Relaxed structures: P6/mmm LaCu2(10-11) on Cmcm LaRh(010)

5 cells of LaCu2(10-11) on 7 of LaRh(010), with [11-2-3] along [10-1]; the film is strained by +0.4% and −1.0% in the plane and +0.6% along its normal. The learned potential PET-MAD placed the film on the substrate, for up to three pairs of terminations. DFT then relaxed up to 6 Å on each side of the interface, with the rest of the substrate held and the rest of the film rigid, and the same atoms of each slab alone.

The interface (50 Cu, 53 La and 28 Rh atoms), relaxed in r2SCAN+rVV10:
131
Lattice="3.966 4.0978 0 -15.8638 12.2935 0 0 0 35.84" pbc="T T F"
La -5.954 5.126 6.971
La -1.988 5.126 6.971
La 1.978 5.126 6.971
La -9.92 9.224 6.971
La -5.954 9.224 6.971
La -13.886 13.322 6.971
La -9.92 13.322 6.971
Rh -0.012 3.072 7.544
Rh -7.944 7.17 7.544
Rh -3.978 7.17 7.544
Rh -0.012 7.17 7.544
Rh -11.91 11.267 7.544
Rh -7.944 11.267 7.544
Rh -11.91 15.365 7.544
Rh 0 1.025 9.549
Rh -3.966 5.122 9.549
Rh 0 5.122 9.549
Rh -11.898 9.22 9.549
Rh -7.932 9.22 9.549
Rh -3.966 9.22 9.549
Rh -11.898 13.318 9.549
La -1.988 3.076 10.073
La 1.978 3.076 10.073
La -5.954 7.174 10.073
La -1.988 7.174 10.073
La -13.886 11.272 10.073
La -9.92 11.272 10.073
La -5.954 11.272 10.073
La 0.02 5.108 12.527
La -7.908 9.184 12.54
La -7.969 13.284 12.51
La 0.034 1.038 12.634
La -3.988 5.151 12.57
La -3.966 9.262 12.678
La -11.935 13.363 12.724
Rh -1.945 3.09 13.144
Rh -9.937 11.199 13.134
Rh -5.934 7.228 13.234
Rh -1.995 7.153 13.176
Rh -5.924 11.232 13.156
Rh -13.889 11.297 13.224
Rh 2.009 3.08 13.304
Rh -9.974 9.02 15.24
Rh -5.998 5.15 15.346
Rh -1.99 5.062 15.33
Rh 2.056 5.231 15.306
Rh -10.149 13.22 15.291
Rh -5.856 9.44 15.444
La -0.032 7.135 15.468
La -8.105 11.214 15.485
La 0.034 3.237 15.621
La -11.937 10.948 15.57
La -3.946 7.108 15.66
La -7.795 7.399 15.719
Rh -13.548 13.431 15.695
La -11.734 15.624 15.771
Cu -1.649 6.362 17.729
Cu -9.484 9.713 17.706
Cu 2.549 5.071 17.793
Cu -5.448 8.392 17.822
Cu -13.365 11.725 17.922
La -6.427 5.295 18.341
La -10.474 12.9 18.261
La -6.489 11.098 18.44
La 1.543 2.12 18.459
La -2.564 3.735 18.468
Cu 0.221 4.977 18.518
Cu -11.693 10.013 18.668
Cu -3.812 6.725 18.793
Cu -7.708 8.291 18.751
Cu -11.658 15.809 18.897
Cu -0.324 3.494 20.49
Cu -8.278 6.717 20.546
Cu -8.264 12.504 20.503
Cu -4.29 5.13 20.609
Cu -12.211 14.149 20.623
La -1.461 6.348 20.939
La -9.445 9.649 20.95
La 2.448 4.751 21.002
La -5.482 7.986 20.995
La -13.343 11.261 20.985
Cu 1.321 1.863 21.45
Cu -6.61 5.122 21.426
Cu -6.617 10.879 21.443
Cu -10.543 12.522 21.427
Cu -2.605 3.533 21.476
Cu 0.691 5.996 23.21
Cu -3.275 7.635 23.21
Cu -7.241 9.274 23.21
Cu -11.207 10.913 23.21
Cu -15.173 12.553 23.21
La -0.46 3.143 23.657
La -4.426 4.782 23.657
La -4.426 10.519 23.657
La -8.392 12.158 23.657
La -12.357 13.797 23.657
Cu 2.356 4.387 24.105
Cu -1.61 6.026 24.105
Cu -5.576 7.665 24.105
Cu -9.542 9.304 24.105
Cu -13.508 10.943 24.105
Cu 1.721 2.816 25.945
Cu -2.245 4.455 25.945
Cu -6.211 6.094 25.945
Cu -6.211 11.832 25.945
Cu -10.177 13.471 25.945
La 0.562 5.67 26.227
La -3.404 7.309 26.227
La -7.37 8.948 26.227
La -11.336 10.587 26.227
La -15.302 12.226 26.227
Cu -0.584 2.852 26.887
Cu -4.55 4.491 26.887
Cu -4.55 10.228 26.887
Cu -8.516 11.867 26.887
Cu -12.482 13.506 26.887
Cu 2.643 5.122 28.45
Cu -1.323 6.761 28.45
Cu -5.289 8.4 28.45
Cu -9.255 10.039 28.45
Cu -13.221 11.678 28.45
La 1.475 2.248 28.972
La -2.491 3.887 28.972
La -6.457 5.526 28.972
La -6.457 11.263 28.972
La -10.423 12.902 28.972
Cu 0.299 5.057 29.055
Cu -3.667 6.696 29.055
Cu -7.633 8.335 29.055
Cu -11.599 9.974 29.055
Cu -11.599 15.711 29.055

The strained slab of P6/mmm LaCu2(10-11) alone (50 Cu and 25 La atoms), relaxed in r2SCAN+rVV10:
75
Lattice="3.966 4.0978 0 -15.8638 12.2935 0 0 0 24" pbc="T T F"
Cu 2.573 5.016 6.425
Cu -1.392 6.656 6.427
Cu -5.359 8.294 6.426
Cu -9.325 9.934 6.427
Cu -13.291 11.572 6.425
La 1.403 2.116 6.683
La -2.562 3.755 6.682
La -6.529 5.394 6.682
La -6.529 11.132 6.683
La -10.495 12.77 6.683
Cu 0.253 5.007 7.071
Cu -3.713 6.646 7.07
Cu -7.679 8.285 7.071
Cu -11.646 9.924 7.07
Cu -11.646 15.66 7.07
Cu -0.407 3.35 8.784
Cu -4.373 4.988 8.783
Cu -8.339 6.628 8.784
Cu -8.339 12.364 8.783
Cu -12.305 14.004 8.784
La 2.427 4.634 9.326
La -1.539 6.272 9.327
La -5.505 7.911 9.326
La -9.471 9.55 9.327
La -13.437 11.19 9.326
Cu 1.274 1.773 9.731
Cu -2.692 3.411 9.731
Cu -2.692 9.149 9.731
Cu -6.658 10.787 9.731
Cu -10.624 12.427 9.731
Cu 0.638 5.901 11.535
Cu -3.328 7.54 11.535
Cu -7.294 9.179 11.535
Cu -11.26 10.818 11.535
Cu -15.226 12.457 11.535
La -0.512 3.047 11.983
La -4.478 4.686 11.983
La -4.478 10.423 11.983
La -8.444 12.062 11.983
La -12.41 13.702 11.983
Cu 2.303 4.292 12.431
Cu -1.663 5.931 12.431
Cu -5.629 7.57 12.431
Cu -9.595 9.209 12.431
Cu -13.561 10.848 12.431
Cu 1.668 2.721 14.271
Cu -2.298 4.36 14.271
Cu -6.264 5.999 14.271
Cu -6.264 11.736 14.271
Cu -10.23 13.375 14.271
La 0.509 5.575 14.553
La -3.457 7.214 14.553
La -7.423 8.853 14.553
La -11.389 10.492 14.553
La -15.355 12.131 14.553
Cu -0.637 2.757 15.212
Cu -4.603 4.396 15.212
Cu -4.603 10.133 15.212
Cu -8.569 11.772 15.212
Cu -12.534 13.411 15.212
Cu 2.59 5.026 16.776
Cu -1.376 6.665 16.776
Cu -5.342 8.305 16.776
Cu -9.308 9.944 16.776
Cu -13.274 11.583 16.776
La 1.422 2.153 17.298
La -2.544 3.792 17.298
La -6.51 5.431 17.298
La -6.51 11.168 17.298
La -10.476 12.807 17.298
Cu 0.246 4.962 17.381
Cu -3.72 6.601 17.381
Cu -7.686 8.24 17.381
Cu -11.652 9.879 17.381
Cu -11.652 15.616 17.381
